Relaxed point defects in SrHf2O5 (Amm2)

Each is one defect in a periodic cell, named by the atoms that it adds and removes. Nearby atoms may have rearranged, and its site needn't be the most stable one. Unless it was free, the lattice is the bulk crystal's, which may come from another functional.

One O vacancy (Hf24O59Sr12), relaxed in r2SCAN:
95
Lattice="8.1117 6.5929 -6.1545 16.2234 13.1858 0 0 -13.1858 12.309" pbc="T T T"
Hf 6.09 4.567 -4.259
O 8.137 4.948 -4.17
O 12.142 8.238 -4.17
O 14.176 10.784 -4.25
Sr 16.239 13.186 -4.139
O 18.251 13.186 -2.52
O 6.11 4.227 -2.201
O 10.14 4.204 -2.172
O 14.17 8.959 -2.201
Hf 14.191 11.139 -2.213
Hf 18.251 11.145 -2.186
Hf 22.312 15.232 -2.213
O 16.22 11.449 -2.108
O 20.283 14.922 -2.108
Sr 8.138 6.593 -2.048
Sr 12.141 6.593 -2.048
O 14.199 6.593 -0.423
O 10.14 6.593 -0.335
O 6.071 2.375 -0.151
O 14.208 10.811 -0.151
O 10.14 2.35 -0.126
Hf 6.086 4.542 -0.148
Hf 10.14 4.534 -0.126
Hf 14.193 8.644 -0.148
Hf 18.251 8.654 -0.124
O 18.251 10.829 -0.122
Sr 20.317 13.186 -0.075
O 8.111 4.843 -0.037
O 12.169 4.843 -0.037
O 12.169 8.343 -0.037
O 16.225 8.335 -0.049
O 6.108 0 1.525
O 10.14 0 1.645
Hf 2.028 -2.009 1.931
Hf 6.077 -2.026 1.896
Hf 6.077 2.026 1.896
Hf 10.14 2.043 1.927
O 10.14 4.202 1.924
O 14.215 4.191 1.905
O 14.215 8.995 1.905
O 18.251 9.002 1.924
O 8.103 -1.738 2.017
O 4.03 -1.645 1.985
O 8.103 1.738 2.017
O 12.177 1.738 2.017
Sr 12.152 6.593 2.015
Sr 16.221 6.593 2.026
O 14.191 6.593 3.602
O 18.251 6.593 3.615
Hf 14.2 4.546 3.942
Hf 22.303 8.64 3.942
O 6.058 -2.366 3.953
O 10.14 -2.378 3.98
O 10.14 2.378 3.98
O 14.221 2.366 3.953
Hf 18.251 4.55 3.961
O 12.171 4.857 4.047
Hf 18.251 8.636 3.961
Sr 8.125 0 4.118
Sr 12.154 0 4.118
O 16.223 4.869 4.064
O 16.223 8.317 4.064
O 20.279 8.317 4.064
O 10.14 0 5.737
O 14.192 0 5.731
O 6.096 -4.218 6.004
O 10.14 -4.236 6.033
Hf 6.082 -2.051 6.006
Hf 10.14 -2.061 6.031
Hf 14.198 2.051 6.006
Hf 18.251 2.059 6.028
O 14.183 4.218 6.004
O 18.251 4.243 6.028
O 8.113 -1.742 6.105
O 12.166 -1.742 6.105
O 12.166 1.742 6.105
O 16.222 1.75 6.118
Sr 16.244 6.593 6.148
Sr 20.259 6.593 6.148
O 6.06 -6.593 7.679
Hf 2.028 -8.636 8.082
O 8.137 -4.948 8.139
Hf 6.09 -4.567 8.05
Hf 10.14 -4.584 8.086
O 10.14 -2.409 8.079
O 14.176 2.402 8.059
O 18.251 2.391 8.079
O 4.065 -8.33 8.171
Sr 12.17 0 8.18
O 14.2 0 9.756
O 10.14 -4.204 10.137
Hf 18.251 2.041 10.123
O 12.168 -1.724 10.219
O 16.22 1.736 10.201
Sr 16.185 0 12.234
